Relaxed structures: Ti3MnPd4

Biaxial strain was applied to Ti3MnPd4 in the (001) plane. Positive strain is tensile. Indices refer to the conventional cell of the ordered crystal (P4/mmm). The atoms and the rest of the lattice relaxed, so that the only stress is the imposed one.

Ti3MnPd4 (P4/mmm), relaxed in r2SCAN (VASP):
{"group": "P4/mmm", "cell": {"a": 3.108, "c": 12.253}, "sites": [["Mn", "1b", 0, 0, 0.5], ["Pd", "2g", 0, 0, 0.2655], ["Pd", "2h", 0.5, 0.5, 0.1175], ["Ti", "1a", 0, 0, 0], ["Ti", "2h", 0.5, 0.5, 0.3837]]}

Ti3MnPd4 (P4/mmm), relaxed in SG4 (VASP):
{"group": "P4/mmm", "cell": {"a": 3.091, "c": 12.073}, "sites": [["Mn", "1b", 0, 0, 0.5], ["Pd", "2g", 0, 0, 0.2637], ["Pd", "2h", 0.5, 0.5, 0.1178], ["Ti", "1a", 0, 0, 0], ["Ti", "2h", 0.5, 0.5, 0.3827]]}

Ti3MnPd4 (P4/mmm), -0.8% biaxial strain in the (001) plane, relaxed in r2SCAN (VASP):
{"group": "P4/mmm", "cell": {"a": 3.083, "c": 12.394}, "sites": [["Mn", "1b", 0, 0, 0.5], ["Pd", "2g", 0, 0, 0.2665], ["Pd", "2h", 0.5, 0.5, 0.1176], ["Ti", "1a", 0, 0, 0], ["Ti", "2h", 0.5, 0.5, 0.3847]]}

Ti3MnPd4 (P4/mmm), -0.8% biaxial strain in the (001) plane, relaxed in PBEsol (VASP):
{"group": "P4/mmm", "cell": {"a": 3.064, "c": 12.222}, "sites": [["Mn", "1b", 0, 0, 0.5], ["Pd", "2g", 0, 0, 0.2651], ["Pd", "2h", 0.5, 0.5, 0.1177], ["Ti", "1a", 0, 0, 0], ["Ti", "2h", 0.5, 0.5, 0.3841]]}

Ti3MnPd4 (P4/mmm), -0.8% biaxial strain in the (001) plane, relaxed in SG4 (VASP):
{"group": "P4/mmm", "cell": {"a": 3.066, "c": 12.218}, "sites": [["Mn", "1b", 0, 0, 0.5], ["Pd", "2g", 0, 0, 0.2646], ["Pd", "2h", 0.5, 0.5, 0.1178], ["Ti", "1a", 0, 0, 0], ["Ti", "2h", 0.5, 0.5, 0.3838]]}

Ti3MnPd4 (P4/mmm), -1.6% biaxial strain in the (001) plane, relaxed in r2SCAN (VASP):
{"group": "P4/mmm", "cell": {"a": 3.058, "c": 12.546}, "sites": [["Mn", "1b", 0, 0, 0.5], ["Pd", "2g", 0, 0, 0.2674], ["Pd", "2h", 0.5, 0.5, 0.1179], ["Ti", "1a", 0, 0, 0], ["Ti", "2h", 0.5, 0.5, 0.3859]]}

Ti3MnPd4 (P4/mmm), -1.6% biaxial strain in the (001) plane, relaxed in PBEsol (VASP):
{"group": "P4/mmm", "cell": {"a": 3.039, "c": 12.381}, "sites": [["Mn", "1b", 0, 0, 0.5], ["Pd", "2g", 0, 0, 0.266], ["Pd", "2h", 0.5, 0.5, 0.1181], ["Ti", "1a", 0, 0, 0], ["Ti", "2h", 0.5, 0.5, 0.3853]]}

Ti3MnPd4 (P4/mmm), -1.6% biaxial strain in the (001) plane, relaxed in SG4 (VASP):
{"group": "P4/mmm", "cell": {"a": 3.042, "c": 12.374}, "sites": [["Mn", "1b", 0, 0, 0.5], ["Pd", "2g", 0, 0, 0.2655], ["Pd", "2h", 0.5, 0.5, 0.1181], ["Ti", "1a", 0, 0, 0], ["Ti", "2h", 0.5, 0.5, 0.3851]]}

Ti3MnPd4 (P4/mmm), -2.4% biaxial strain in the (001) plane, relaxed in r2SCAN (VASP):
{"group": "P4/mmm", "cell": {"a": 3.034, "c": 12.706}, "sites": [["Mn", "1b", 0, 0, 0.5], ["Pd", "2g", 0, 0, 0.2683], ["Pd", "2h", 0.5, 0.5, 0.1184], ["Ti", "1a", 0, 0, 0], ["Ti", "2h", 0.5, 0.5, 0.387]]}

Ti3MnPd4 (P4/mmm), -2.4% biaxial strain in the (001) plane, relaxed in PBEsol (VASP):
{"group": "P4/mmm", "cell": {"a": 3.014, "c": 12.556}, "sites": [["Mn", "1b", 0, 0, 0.5], ["Pd", "2g", 0, 0, 0.2671], ["Pd", "2h", 0.5, 0.5, 0.1189], ["Ti", "1a", 0, 0, 0], ["Ti", "2h", 0.5, 0.5, 0.3868]]}

Ti3MnPd4 (P4/mmm), -2.4% biaxial strain in the (001) plane, relaxed in SG4 (VASP):
{"group": "P4/mmm", "cell": {"a": 3.017, "c": 12.547}, "sites": [["Mn", "1b", 0, 0, 0.5], ["Pd", "2g", 0, 0, 0.2665], ["Pd", "2h", 0.5, 0.5, 0.1189], ["Ti", "1a", 0, 0, 0], ["Ti", "2h", 0.5, 0.5, 0.3864]]}

Ti3MnPd4 (P4/mmm), -2.4% biaxial strain in the (001) plane, other dimensions held, relaxed in r2SCAN (VASP):
{"group": "P4/mmm", "cell": {"a": 3.034, "c": 12.252}, "sites": [["Mn", "1b", 0, 0, 0.5], ["Pd", "2g", 0, 0, 0.2656], ["Pd", "2h", 0.5, 0.5, 0.1185], ["Ti", "1a", 0, 0, 0], ["Ti", "2h", 0.5, 0.5, 0.3848]]}

Ti3MnPd4 (P4/mmm), -2.4% biaxial strain in the (001) plane, other dimensions held, relaxed in PBEsol (VASP):
{"group": "P4/mmm", "cell": {"a": 3.014, "c": 12.073}, "sites": [["Mn", "1b", 0, 0, 0.5], ["Pd", "2g", 0, 0, 0.2645], ["Pd", "2h", 0.5, 0.5, 0.1185], ["Ti", "1a", 0, 0, 0], ["Ti", "2h", 0.5, 0.5, 0.3843]]}

Ti3MnPd4 (P4/mmm), -2.4% biaxial strain in the (001) plane, other dimensions held, relaxed in SG4 (VASP):
{"group": "P4/mmm", "cell": {"a": 3.017, "c": 12.074}, "sites": [["Mn", "1b", 0, 0, 0.5], ["Pd", "2g", 0, 0, 0.2641], ["Pd", "2h", 0.5, 0.5, 0.1186], ["Ti", "1a", 0, 0, 0], ["Ti", "2h", 0.5, 0.5, 0.3841]]}
